Relaxed structures from a DFT study of Sn on Se's site in free-standing monolayer 1T-SnSe2

They can include metastable forms and reference structures, such as a clean host or a free molecule. Learned potentials proposed many of the starting structures, and made any amorphous part.

A slab (Se71Sn37, charge -2), relaxed in r2SCAN+rVV10:
108
Lattice="22.8928 0 0 -11.4464 19.8258 0 0 0 19" pbc="T T F"
Se 2.151 1.004 7.537
Se 20.742 1.005 7.538
Se -0.001 4.617 7.706
Se 5.774 1.102 7.901
Se 9.55 1.092 7.935
Se 13.343 1.092 7.935
Se 17.119 1.102 7.901
Se 3.813 4.414 7.939
Se 7.625 4.418 7.942
Se 11.447 4.407 7.946
Se 15.268 4.418 7.943
Se 19.082 4.413 7.943
Se 9.535 7.707 7.949
Se 13.359 7.707 7.95
Se -1.922 7.753 7.928
Se 1.922 7.753 7.927
Se 0 11.046 7.937
Se 11.447 11.018 7.948
Se 11.447 17.485 7.852
Se -7.612 17.598 7.949
Se -3.798 17.619 7.935
Se 0 17.625 7.947
Se 3.798 17.619 7.933
Se 7.612 17.598 7.948
Se 5.717 7.703 7.954
Se 17.177 7.702 7.956
Se -3.82 11.04 7.953
Se 3.82 11.04 7.951
Se 7.625 11.02 7.957
Se 15.269 11.02 7.959
Se -5.711 14.314 7.961
Se -1.908 14.32 7.954
Se 1.907 14.32 7.953
Se 5.711 14.314 7.959
Se 9.534 14.31 7.956
Se 13.359 14.31 7.957
Sn 0 0.146 8.645
Sn 3.833 0.029 9.449
Sn 19.059 0.029 9.449
Sn -1.817 3.313 9.407
Sn 1.82 3.315 9.402
Sn 7.635 0.003 9.507
Sn 11.446 0.006 9.52
Sn 15.258 0.003 9.506
Sn 5.698 3.299 9.512
Sn 9.533 3.304 9.517
Sn 13.36 3.304 9.517
Sn 17.196 3.299 9.513
Sn -3.782 6.601 9.529
Sn 0 6.598 9.466
Sn 3.783 6.602 9.527
Sn 7.614 6.602 9.527
Sn 11.447 6.609 9.522
Sn 15.279 6.601 9.529
Sn -5.712 9.908 9.533
Sn -1.903 9.911 9.521
Sn 1.903 9.911 9.52
Sn 5.713 9.908 9.531
Sn 9.535 9.908 9.526
Sn 13.358 9.908 9.527
Sn -7.62 13.217 9.538
Sn -3.811 13.216 9.535
Sn 0 13.215 9.523
Sn 3.812 13.216 9.533
Sn 7.62 13.217 9.535
Sn 11.446 13.212 9.525
Sn -9.528 16.522 9.536
Sn -5.711 16.525 9.536
Sn -1.909 16.527 9.522
Sn 1.909 16.527 9.52
Sn 5.711 16.525 9.534
Sn 9.528 16.522 9.535
Se 3.902 2.106 11.09
Se 18.99 2.104 11.091
Se 7.631 2.221 11.079
Se 11.446 2.201 11.098
Se 15.261 2.221 11.079
Se 5.714 5.507 11.097
Se 9.541 5.519 11.096
Se 13.351 5.519 11.096
Se 17.179 5.507 11.099
Se -1.883 5.592 11.098
Se 1.884 5.591 11.096
Se -3.834 8.805 11.104
Se 0.001 8.805 11.075
Se 3.834 8.805 11.102
Se 7.637 8.807 11.103
Se 11.446 8.809 11.098
Se 15.255 8.807 11.105
Se -5.721 12.123 11.116
Se -1.908 12.123 11.105
Se 1.909 12.123 11.103
Se 5.721 12.123 11.114
Se 9.543 12.115 11.102
Se 13.35 12.115 11.103
Se -7.643 15.396 11.116
Se -3.804 15.411 11.11
Se 0 15.422 11.099
Se 3.805 15.411 11.108
Se 7.642 15.396 11.114
Se 11.446 15.417 11.092
Se -5.715 18.741 11.068
Se -1.903 18.736 11.095
Se 1.904 18.736 11.094
Se 5.715 18.74 11.067
Se -9.346 18.646 11.21
Se 9.346 18.646 11.209
Sn 0 0.541 11.463

A slab (Se71Sn37, charge -2), relaxed in r2SCAN+rVV10:
108
Lattice="22.8928 0 0 -11.4464 19.8258 0 0 0 19" pbc="T T F"
Se 2.052 1.021 7.685
Se 20.844 1.028 7.692
Se -0.005 4.565 7.695
Se 5.757 1.105 7.892
Se 9.546 1.104 7.888
Se 13.347 1.105 7.887
Se 17.137 1.108 7.891
Se 3.81 4.401 7.936
Se 7.613 4.409 7.932
Se 11.446 4.408 7.92
Se 15.28 4.411 7.934
Se 19.086 4.401 7.945
Se -1.928 7.734 7.895
Se 1.927 7.734 7.891
Se 5.718 7.69 7.93
Se 9.533 7.706 7.93
Se 13.36 7.707 7.933
Se 17.174 7.692 7.935
Se -3.822 11.018 7.889
Se -0.001 11.022 7.858
Se 3.821 11.017 7.883
Se 7.633 11.013 7.916
Se 11.447 11.021 7.93
Se 15.261 11.013 7.921
Se -5.722 14.311 7.889
Se -1.912 14.316 7.856
Se 1.911 14.316 7.853
Se 5.722 14.311 7.882
Se 9.553 14.333 7.929
Se 13.342 14.333 7.932
Se -7.617 17.592 7.891
Se -3.807 17.618 7.86
Se -0.001 17.627 7.855
Se 3.807 17.619 7.855
Se 7.619 17.594 7.887
Se 11.448 17.629 7.933
Sn 0 0.085 9.283
Sn -1.836 3.262 9.315
Sn 1.836 3.262 9.292
Sn 3.797 0.011 9.446
Sn 11.447 -0.001 9.449
Sn 19.097 0.012 9.446
Sn -0.001 6.585 9.449
Sn 0 13.213 9.422
Sn 3.815 13.217 9.444
Sn -1.911 16.523 9.424
Sn 1.911 16.523 9.42
Sn 5.704 3.27 9.526
Sn 9.534 3.296 9.487
Sn 13.359 3.296 9.487
Sn 17.188 3.272 9.528
Sn -3.778 6.608 9.53
Sn 3.776 6.607 9.525
Sn 7.613 6.598 9.51
Sn 11.446 6.609 9.502
Sn 15.279 6.599 9.514
Sn -5.714 9.913 9.489
Sn -1.901 9.91 9.461
Sn 1.902 9.91 9.457
Sn 5.714 9.912 9.483
Sn 9.539 9.913 9.499
Sn 13.354 9.913 9.502
Sn -7.626 13.225 9.488
Sn -3.815 13.217 9.451
Sn 7.626 13.226 9.481
Sn 11.447 13.238 9.509
Sn -5.721 16.528 9.461
Sn 5.722 16.528 9.453
Sn -9.519 16.556 9.525
Sn 9.52 16.557 9.522
Sn -3.82 19.821 9.461
Sn 3.821 19.821 9.458
Se 0.001 8.833 11.02
Se -1.904 12.132 11.018
Se 1.907 12.132 11.014
Se 5.71 12.124 11.046
Se -3.799 15.413 11.019
Se 0.001 15.419 10.994
Se 3.801 15.413 11.012
Se -5.704 18.713 11.02
Se -1.893 18.713 11.018
Se 1.895 18.713 11.016
Se 5.704 18.712 11.016
Se 3.904 2.119 11.077
Se 18.988 2.12 11.081
Se 7.663 2.207 11.063
Se 11.447 2.187 11.052
Se 15.229 2.206 11.062
Se 5.714 5.502 11.081
Se 9.542 5.506 11.071
Se 13.348 5.505 11.073
Se 17.176 5.502 11.086
Se -1.881 5.623 11.082
Se 1.88 5.619 11.077
Se -3.835 8.837 11.065
Se 3.835 8.836 11.059
Se 7.631 8.817 11.069
Se 11.445 8.812 11.077
Se 15.26 8.817 11.074
Se -5.709 12.123 11.053
Se 9.534 12.114 11.068
Se 13.356 12.114 11.071
Se -7.619 15.391 11.062
Se 7.619 15.392 11.057
Se 11.446 15.432 11.079
Se -9.422 18.69 11.076
Se 9.426 18.692 11.074
Sn 0.017 2.186 11.315

A slab (Se71Sn37, charge -2, net moment 2 μB), relaxed in r2SCAN+rVV10:
108
Lattice="22.8928 0 0 -11.4464 19.8258 0 0 0 19" pbc="T T F"
Se 20.845 1.133 7.494
Se 2.224 1.035 7.624
Se 18.864 4.548 7.585
Se -0.005 4.455 7.73
Se 17.133 1.094 7.792
Se 15.183 4.424 7.807
Se -1.913 7.752 7.831
Se 17.126 7.778 7.828
Se 9.543 1.094 7.948
Se 13.348 1.096 7.885
Se 11.403 4.408 7.915
Se 1.941 7.69 7.911
Se 9.512 7.697 7.938
Se 13.304 7.734 7.882
Se -3.823 11.033 7.901
Se 0.011 11.025 7.893
Se 3.819 10.996 7.916
Se 7.613 11.005 7.926
Se 11.437 11.02 7.917
Se 15.24 11.057 7.918
Se -1.896 14.318 7.925
Se 1.903 14.314 7.912
Se 5.727 14.306 7.905
Se 9.536 14.321 7.923
Se 11.455 17.542 7.85
Se 0.009 17.614 7.92
Se 3.814 17.61 7.881
Se 7.646 17.585 7.871
Se 5.791 1.101 7.98
Se 7.597 4.392 7.987
Se 5.691 7.661 7.976
Se -5.72 14.327 7.955
Se 13.367 14.34 7.951
Se -7.587 17.602 7.996
Se -3.798 17.62 7.959
Se 3.725 4.334 8.097
Sn 0.07 0.18 8.688
Sn 20.797 3.48 8.902
Sn 17.114 3.322 9.307
Sn -3.845 6.681 9.35
Sn 0.006 6.591 9.422
Sn 15.237 6.626 9.413
Sn 3.805 19.821 9.434
Sn 7.617 19.819 9.361
Sn 3.874 0.012 9.532
Sn 9.543 3.295 9.53
Sn 13.342 3.309 9.46
Sn 11.431 6.611 9.491
Sn -5.739 9.937 9.474
Sn -1.909 9.922 9.454
Sn 1.898 9.894 9.488
Sn 5.709 9.893 9.509
Sn 9.529 9.907 9.505
Sn 13.343 9.921 9.488
Sn -7.623 13.227 9.528
Sn -3.805 13.216 9.511
Sn 0.005 13.209 9.49
Sn 3.812 13.206 9.491
Sn 7.62 13.208 9.492
Sn 11.447 13.213 9.506
Sn -1.89 16.514 9.516
Sn 1.915 16.516 9.486
Sn 5.718 16.517 9.477
Sn 9.544 16.516 9.506
Sn 0.012 19.819 9.502
Sn 5.725 3.284 9.608
Sn 3.784 6.566 9.586
Sn 7.614 6.595 9.555
Sn -9.515 16.521 9.557
Sn -5.69 16.51 9.563
Sn -3.782 19.813 9.555
Sn 1.833 3.208 9.709
Se 19.274 2.272 10.766
Se -1.957 5.398 10.837
Se 17.204 5.486 10.916
Se 15.337 2.219 10.989
Se 13.369 5.515 11.034
Se -3.823 8.776 11.019
Se -0.045 8.792 11.027
Se 15.259 8.796 11.04
Se 5.723 18.784 11
Se 7.7 2.197 11.139
Se 11.494 2.205 11.082
Se 9.565 5.509 11.103
Se 3.811 8.812 11.093
Se 7.624 8.823 11.102
Se 11.454 8.805 11.072
Se -5.722 12.102 11.091
Se -1.893 12.095 11.068
Se 1.898 12.104 11.069
Se 5.724 12.114 11.075
Se 9.524 12.123 11.078
Se 13.356 12.108 11.086
Se -7.619 15.386 11.137
Se -3.782 15.398 11.115
Se 0.027 15.403 11.078
Se 3.82 15.428 11.067
Se 7.628 15.406 11.062
Se 11.436 15.429 11.091
Se -5.673 18.702 11.126
Se -1.869 18.713 11.109
Se 1.946 18.728 11.059
Se 3.963 2.086 11.219
Se 5.72 5.506 11.167
Se 1.829 5.626 11.157
Se 9.337 18.649 11.167
Se -9.37 18.653 11.256
Sn -0.007 0.539 11.506

A slab (Se71Sn37, charge +2), relaxed in HSE06:
108
Lattice="22.9362 0 0 -11.4681 19.8634 0 0 0 19" pbc="T T F"
Se 18.941 4.532 7.394
Se 11.484 17.449 7.386
Se 1.998 0.967 7.45
Se 17.196 1.109 7.546
Se 21.138 1.171 7.511
Se -0.075 4.558 7.452
Se 7.647 17.65 7.543
Se 13.366 1.102 7.649
Se 15.229 4.43 7.59
Se 13.354 7.729 7.64
Se 17.167 7.778 7.617
Se 11.461 11.008 7.637
Se 5.726 14.334 7.647
Se 9.54 14.282 7.583
Se 13.411 14.286 7.61
Se 3.814 17.65 7.636
Se 9.545 1.096 7.717
Se 7.609 4.406 7.737
Se 11.433 4.411 7.67
Se -1.899 7.742 7.69
Se 5.71 7.696 7.738
Se 9.539 7.713 7.676
Se -3.817 11.042 7.716
Se 0.013 11.032 7.738
Se 3.81 11.027 7.72
Se 7.625 11.004 7.668
Se 15.296 11.035 7.67
Se -5.722 14.343 7.711
Se -1.908 14.345 7.727
Se 1.906 14.338 7.705
Se -7.622 17.658 7.682
Se -3.817 17.667 7.732
Se -0.007 17.653 7.704
Se 5.744 1.12 7.776
Se 3.83 4.418 7.752
Se 1.93 7.725 7.781
Sn 1.754 3.22 8.743
Sn 20.797 3.48 8.781
Sn 11.502 19.58 8.778
Sn 17.131 3.313 9.092
Sn 19.057 6.696 9.144
Sn 9.525 16.488 9.084
Sn 13.418 16.465 9.135
Sn 7.624 19.851 9.08
Sn 13.359 3.309 9.206
Sn 11.463 6.621 9.231
Sn 15.263 6.634 9.179
Sn 9.555 9.926 9.228
Sn 13.372 9.926 9.219
Sn 7.635 13.224 9.202
Sn 11.467 13.211 9.172
Sn 15.298 13.218 9.247
Sn 5.724 16.547 9.177
Sn 3.814 19.856 9.179
Sn 9.569 3.306 9.275
Sn 7.665 6.632 9.281
Sn -0.001 6.677 9.29
Sn 5.737 9.943 9.275
Sn 17.186 9.948 9.251
Sn -1.916 9.967 9.29
Sn 1.918 9.964 9.327
Sn -3.814 13.246 9.29
Sn 3.824 13.249 9.259
Sn 0.003 13.253 9.295
Sn -5.705 16.53 9.283
Sn -1.899 16.548 9.292
Sn 1.912 16.552 9.252
Sn -7.596 19.833 9.285
Sn -3.79 19.85 9.321
Sn 0.008 19.859 9.259
Sn 5.773 3.322 9.358
Sn 3.853 6.648 9.36
Se 9.647 18.834 10.546
Se 19.222 2.245 10.55
Se -9.696 18.872 10.646
Se 15.34 2.209 10.731
Se -1.881 5.335 10.652
Se 17.24 5.488 10.685
Se 7.675 15.49 10.726
Se 11.463 15.496 10.676
Se 5.784 18.787 10.71
Se 11.506 2.207 10.816
Se 9.578 5.521 10.828
Se 13.405 5.511 10.771
Se -3.832 8.787 10.808
Se 7.661 8.844 10.827
Se 11.472 8.83 10.79
Se 15.285 8.809 10.783
Se -5.744 12.133 10.837
Se 13.359 12.144 10.779
Se 5.756 12.171 10.815
Se 9.565 12.164 10.766
Se -7.685 15.461 10.801
Se 0.018 15.459 10.849
Se 3.853 15.474 10.797
Se 1.949 18.771 10.797
Se 7.696 2.201 10.879
Se 5.754 5.527 10.887
Se -0.04 8.838 10.869
Se 3.846 8.873 10.882
Se -1.916 12.146 10.864
Se 1.92 12.165 10.865
Se -3.819 15.442 10.861
Se -5.744 18.719 10.862
Se -1.885 18.753 10.862
Se 4.047 2.084 11.046
Se 1.919 5.772 11.05
Sn 1.593 3.124 11.614

A slab (Se71Sn37, charge +2), relaxed in HSE06:
108
Lattice="22.9362 0 0 -11.4681 19.8634 0 0 0 19" pbc="T T F"
Se 19.016 4.516 7.259
Se 17.051 7.844 7.299
Se 11.49 17.475 7.285
Se 17.197 1.107 7.379
Se 21.138 1.162 7.4
Se 15.24 4.435 7.412
Se 9.537 14.294 7.44
Se 7.663 17.654 7.406
Se 1.942 1.077 7.508
Se 13.372 1.105 7.486
Se 11.425 4.411 7.52
Se 0.028 4.538 7.47
Se 9.519 7.704 7.531
Se 13.312 7.736 7.45
Se -3.822 11.047 7.506
Se 7.618 11.008 7.513
Se 11.439 11.022 7.472
Se 15.262 11.074 7.472
Se 1.909 14.338 7.529
Se 5.73 14.338 7.491
Se 13.395 14.32 7.472
Se -5.732 14.358 7.533
Se -1.906 14.353 7.534
Se 0.002 17.66 7.531
Se 3.823 17.653 7.472
Se 5.74 1.116 7.629
Se 9.548 1.103 7.566
Se 7.583 4.391 7.627
Se -1.871 7.662 7.583
Se 5.72 7.685 7.59
Se 0.009 11.026 7.551
Se 3.808 11.025 7.561
Se -7.627 17.679 7.555
Se -3.813 17.673 7.564
Se 1.933 7.725 7.655
Se 3.726 4.392 7.757
Sn 20.877 3.47 8.679
Sn 18.889 6.805 8.748
Sn 11.509 19.578 8.722
Sn 19.106 -0.001 8.927
Sn 17.148 3.306 8.918
Sn 13.359 3.307 9.041
Sn 15.221 6.642 8.964
Sn 13.348 9.94 9.032
Sn 17.156 10.005 9.028
Sn 11.459 13.221 9.025
Sn -9.512 16.489 9.035
Sn 9.534 16.492 8.957
Sn 5.727 16.552 9.023
Sn 3.82 19.858 9.015
Sn 1.845 3.175 9.107
Sn 9.562 3.3 9.138
Sn 11.447 6.622 9.074
Sn 5.733 9.946 9.119
Sn 9.542 9.925 9.073
Sn -1.927 9.975 9.103
Sn 3.821 13.249 9.092
Sn 7.632 13.229 9.052
Sn 15.285 13.245 9.079
Sn -3.817 13.263 9.092
Sn -0.002 13.253 9.105
Sn -5.702 16.541 9.12
Sn -1.897 16.554 9.113
Sn 1.914 16.553 9.079
Sn 0.009 19.86 9.098
Sn 0.058 6.636 9.219
Sn 3.896 6.65 9.221
Sn 7.66 6.615 9.157
Sn 1.905 9.958 9.163
Sn -7.576 19.838 9.196
Sn -3.794 19.852 9.163
Sn 5.758 3.276 9.274
Se 19.2 2.245 10.4
Se 17.311 5.54 10.441
Se 9.638 18.843 10.446
Se 15.347 2.231 10.562
Se 13.426 5.52 10.598
Se -3.886 8.772 10.552
Se 11.474 8.834 10.624
Se 15.288 8.811 10.558
Se -5.747 12.138 10.644
Se 13.36 12.136 10.612
Se 9.558 12.158 10.613
Se 3.846 15.473 10.631
Se 7.668 15.494 10.583
Se 11.453 15.477 10.552
Se -9.66 18.792 10.566
Se 1.955 18.774 10.63
Se 5.784 18.794 10.55
Se 11.52 2.207 10.661
Se -1.576 5.073 10.75
Se 9.595 5.52 10.692
Se 7.655 8.847 10.678
Se -0.095 8.87 10.703
Se 3.845 8.879 10.732
Se -1.937 12.156 10.669
Se 1.904 12.162 10.689
Se 5.747 12.175 10.658
Se -7.664 15.445 10.659
Se -3.811 15.436 10.68
Se 0.017 15.454 10.667
Se -5.709 18.698 10.727
Se -1.875 18.747 10.694
Se 3.93 2.098 10.808
Se 7.715 2.182 10.755
Se 5.769 5.526 10.779
Se 1.925 5.961 11.045
Sn 0.654 3.704 11.741

A slab (Se71Sn37, charge +1, net moment 1 μB), relaxed in HSE06:
108
Lattice="22.9362 0 0 -11.4681 19.8634 0 0 0 19" pbc="T T F"
Se 2.163 1.05 7.524
Se 20.877 1.113 7.454
Se 18.891 4.532 7.462
Se -0.036 4.383 7.598
Se 17.189 1.094 7.724
Se 3.884 4.431 7.729
Se 15.206 4.431 7.701
Se -1.915 7.743 7.673
Se 1.93 7.722 7.712
Se 17.151 7.783 7.701
Se 0.01 11.047 7.749
Se 5.782 1.092 7.816
Se 9.572 1.096 7.82
Se 13.374 1.102 7.791
Se 7.659 4.411 7.794
Se 11.447 4.414 7.788
Se 5.745 7.725 7.771
Se 9.55 7.729 7.784
Se 13.349 7.745 7.758
Se 3.826 11.037 7.767
Se 7.649 11.043 7.785
Se 11.461 11.046 7.789
Se -3.83 11.052 7.764
Se 15.273 11.067 7.785
Se 1.918 14.35 7.793
Se 5.735 14.35 7.795
Se -5.726 14.353 7.823
Se -1.907 14.351 7.802
Se 9.567 14.359 7.812
Se 13.376 14.37 7.83
Se -3.81 17.646 7.831
Se 3.832 17.645 7.793
Se 7.656 17.631 7.809
Se 11.476 17.604 7.784
Se 0.007 17.655 7.812
Se -7.629 17.634 7.87
Sn 0.041 0.176 8.693
Sn 20.784 3.466 8.795
Sn 2.026 3.327 9.212
Sn 17.121 3.332 9.193
Sn 0.003 6.624 9.227
Sn -3.857 6.694 9.202
Sn 13.358 3.318 9.34
Sn 3.828 6.635 9.318
Sn 11.457 6.628 9.345
Sn 15.263 6.641 9.282
Sn -1.907 9.941 9.292
Sn 1.907 9.929 9.307
Sn 5.732 9.932 9.337
Sn 13.372 9.938 9.346
Sn -5.745 9.955 9.323
Sn 0.005 13.239 9.347
Sn 3.82 13.234 9.35
Sn 7.623 19.849 9.292
Sn 3.804 19.856 9.339
Sn 5.783 3.303 9.359
Sn 9.568 3.312 9.376
Sn 7.647 6.624 9.352
Sn 9.552 9.93 9.352
Sn -7.635 13.241 9.381
Sn -3.812 13.24 9.364
Sn 7.636 13.232 9.359
Sn 11.47 13.226 9.371
Sn -9.536 16.53 9.431
Sn -5.703 16.537 9.418
Sn -1.897 16.546 9.383
Sn 1.911 16.547 9.367
Sn 5.719 16.54 9.374
Sn 9.559 16.524 9.402
Sn -7.586 19.855 9.385
Sn -3.788 19.851 9.396
Sn 0.006 19.858 9.378
Se 19.326 2.274 10.661
Se -1.936 5.409 10.656
Se 1.866 5.542 10.835
Se 17.237 5.497 10.77
Se -3.819 8.796 10.847
Se -0.02 8.79 10.835
Se 3.851 2.183 10.919
Se 7.666 2.217 10.947
Se 11.498 2.213 10.935
Se 15.349 2.235 10.866
Se 5.716 5.511 10.9
Se 9.56 5.529 10.923
Se 13.399 5.527 10.886
Se 3.806 8.817 10.883
Se 7.637 8.827 10.911
Se 11.469 8.828 10.911
Se 15.302 8.811 10.881
Se -5.719 12.114 10.926
Se -1.903 12.112 10.901
Se 1.908 12.115 10.9
Se 5.723 12.126 10.915
Se 9.551 12.134 10.924
Se 13.381 12.126 10.931
Se 0.012 15.435 10.933
Se 3.821 15.444 10.931
Se 7.627 15.428 10.935
Se 1.925 18.765 10.93
Se 5.731 18.806 10.895
Se -7.626 15.411 10.975
Se -3.796 15.427 10.958
Se 11.468 15.441 10.951
Se -5.696 18.762 10.964
Se -1.885 18.754 10.956
Se -9.356 18.638 11.122
Se 9.339 18.649 11.071
Sn -0.007 0.422 11.546

A slab (Se71Sn37, charge +1, net moment 1 μB), relaxed in HSE06:
108
Lattice="22.9362 0 0 -11.4681 19.8634 0 0 0 19" pbc="T T F"
Se 18.995 4.505 7.305
Se 11.495 17.455 7.336
Se 17.205 1.119 7.434
Se 21.125 1.158 7.411
Se 17.083 7.834 7.422
Se 1.965 1.07 7.502
Se 15.239 4.434 7.494
Se 0.02 4.529 7.463
Se 13.336 7.739 7.546
Se 9.551 14.29 7.506
Se 13.4 14.312 7.541
Se 3.826 17.644 7.53
Se 7.663 17.635 7.456
Se 9.558 1.109 7.627
Se 13.37 1.114 7.552
Se 11.434 4.406 7.597
Se -1.857 7.696 7.623
Se 5.741 7.699 7.635
Se 9.532 7.707 7.607
Se -3.823 11.042 7.586
Se 0.01 11.026 7.606
Se 3.817 11.025 7.613
Se 7.632 11 7.581
Se 11.453 11.011 7.558
Se 15.274 11.053 7.564
Se 1.918 14.347 7.585
Se 5.733 14.339 7.551
Se -5.724 14.356 7.603
Se -1.909 14.359 7.597
Se -7.621 17.663 7.601
Se -3.809 17.664 7.62
Se 0.005 17.659 7.591
Se 5.744 1.123 7.667
Se 7.593 4.391 7.681
Se 1.934 7.74 7.677
Se 3.742 4.386 7.765
Sn 20.873 3.459 8.683
Sn 11.512 19.585 8.75
Sn 18.937 6.775 8.878
Sn 17.157 3.305 8.988
Sn 9.539 16.492 9.014
Sn 7.648 19.857 8.971
Sn 1.834 3.173 9.069
Sn 13.367 3.306 9.117
Sn 15.243 6.634 9.065
Sn 13.361 9.933 9.127
Sn -5.766 9.989 9.125
Sn 3.827 13.249 9.148
Sn 7.64 13.226 9.119
Sn 11.466 13.217 9.102
Sn -9.51 16.488 9.088
Sn 1.921 16.554 9.136
Sn 5.734 16.551 9.079
Sn 3.832 19.858 9.074
Sn 9.564 3.3 9.203
Sn 0.06 6.643 9.229
Sn 3.893 6.647 9.243
Sn 7.662 6.612 9.215
Sn 11.457 6.619 9.159
Sn 5.737 9.942 9.175
Sn 9.55 9.922 9.152
Sn -1.917 9.971 9.166
Sn 1.91 9.958 9.207
Sn -7.645 13.238 9.157
Sn -3.812 13.259 9.164
Sn 0.003 13.254 9.162
Sn -5.702 16.541 9.178
Sn -1.894 16.554 9.172
Sn -7.584 19.842 9.222
Sn -3.797 19.853 9.214
Sn 0.015 19.86 9.159
Sn 5.752 3.277 9.313
Se 19.229 2.244 10.443
Se 17.278 5.504 10.546
Se 9.636 18.821 10.49
Se 15.356 2.228 10.631
Se -3.86 8.79 10.649
Se 7.673 15.496 10.642
Se 11.459 15.48 10.613
Se -9.657 18.789 10.603
Se 5.803 18.782 10.606
Se 11.52 2.204 10.729
Se -1.601 5.09 10.738
Se 13.432 5.509 10.684
Se 7.653 8.844 10.742
Se 11.475 8.838 10.712
Se 15.296 8.811 10.66
Se -0.072 8.87 10.748
Se -5.735 12.133 10.726
Se -1.929 12.15 10.734
Se 9.565 12.148 10.689
Se 13.361 12.131 10.697
Se 1.919 12.155 10.742
Se 5.745 12.162 10.719
Se -3.808 15.443 10.742
Se -7.664 15.459 10.721
Se 0.023 15.46 10.724
Se 3.853 15.475 10.688
Se -1.873 18.745 10.75
Se 1.957 18.765 10.689
Se 3.9 2.113 10.827
Se 7.704 2.191 10.806
Se 5.765 5.52 10.817
Se 9.584 5.509 10.763
Se 3.843 8.877 10.773
Se -5.723 18.703 10.772
Se 1.924 5.926 11.07
Sn 0.645 3.675 11.695

A slab (Se71Sn37), relaxed in HSE06:
108
Lattice="22.9362 0 0 -11.4681 19.8634 0 0 0 19" pbc="T T F"
Se -0.083 4.511 7.477
Se 18.878 4.549 7.513
Se 2.154 0.876 7.594
Se 20.96 1.116 7.686
Se -1.913 7.732 7.74
Se 17.136 7.793 7.746
Se 13.357 1.101 7.831
Se 17.172 1.083 7.767
Se 3.903 4.445 7.819
Se 15.207 4.427 7.767
Se 1.946 7.727 7.822
Se 13.342 7.751 7.822
Se -3.827 11.038 7.821
Se 0.018 11.032 7.812
Se 3.829 11.038 7.832
Se -1.906 14.336 7.849
Se 1.918 14.337 7.836
Se 5.745 14.352 7.844
Se 3.824 17.634 7.817
Se 7.673 17.637 7.846
Se 5.776 1.082 7.947
Se 9.56 1.091 7.886
Se 7.629 4.403 7.891
Se 11.431 4.416 7.852
Se 5.74 7.719 7.859
Se 9.546 7.737 7.855
Se 7.655 11.054 7.858
Se 11.46 11.069 7.878
Se 15.269 11.073 7.854
Se -5.721 14.338 7.884
Se 9.586 14.394 7.917
Se 13.367 14.388 7.933
Se -7.617 17.599 7.926
Se -3.807 17.639 7.891
Se 0.001 17.648 7.851
Se 11.488 17.769 8.062
Sn 1.803 3.15 8.682
Sn 20.75 3.401 8.819
Sn 19.058 6.665 9.225
Sn 19.133 0.002 9.346
Sn 17.115 3.294 9.275
Sn 0.006 6.623 9.292
Sn 15.259 6.636 9.338
Sn 9.559 3.301 9.446
Sn 13.35 3.309 9.391
Sn 3.846 6.623 9.432
Sn 7.657 6.626 9.428
Sn 11.457 6.63 9.41
Sn -1.912 9.94 9.351
Sn 1.916 9.941 9.391
Sn 5.74 9.948 9.406
Sn 9.558 9.948 9.427
Sn 13.366 9.949 9.417
Sn 17.187 9.945 9.38
Sn -3.815 13.236 9.417
Sn 0.006 13.239 9.394
Sn 3.834 13.25 9.398
Sn 7.652 13.264 9.427
Sn -1.899 16.541 9.425
Sn 1.92 16.549 9.395
Sn 5.746 16.568 9.399
Sn 0.006 19.853 9.42
Sn 3.814 19.855 9.362
Sn 5.76 3.289 9.487
Sn -7.641 13.245 9.455
Sn 11.469 13.267 9.484
Sn -5.71 16.532 9.477
Sn -9.537 16.559 9.546
Sn 9.569 16.594 9.517
Sn -7.629 19.806 9.473
Sn -3.794 19.841 9.483
Sn 0.046 0.086 9.7
Se 19.167 2.312 10.746
Se -1.861 5.285 10.67
Se 17.231 5.509 10.821
Se 15.3 2.232 10.921
Se 13.395 5.525 10.942
Se -3.808 8.752 10.891
Se -0.043 8.796 10.9
Se 15.298 8.807 10.938
Se 5.721 18.806 10.923
Se 7.694 2.221 11.042
Se 11.493 2.207 10.989
Se 5.738 5.524 10.996
Se 9.568 5.529 10.991
Se 3.827 8.849 10.961
Se 7.642 8.834 10.98
Se 11.469 8.826 10.979
Se -5.703 12.087 10.984
Se -1.904 12.109 10.952
Se 1.91 12.129 10.958
Se 5.725 12.141 10.973
Se 9.544 12.133 11.008
Se 13.384 12.116 11.014
Se -3.786 15.416 11.007
Se 0.019 15.435 10.968
Se 7.618 15.443 10.998
Se 3.827 15.456 10.96
Se -5.682 18.731 11.037
Se -1.867 18.742 11.01
Se 1.925 18.761 10.957
Se 1.888 5.779 11.09
Se -7.603 15.383 11.051
Se 11.468 15.444 11.083
Se 9.367 18.743 11.084
Se 4.034 2.1 11.192
Se -9.347 18.659 11.161
Sn 1.531 3.103 11.523
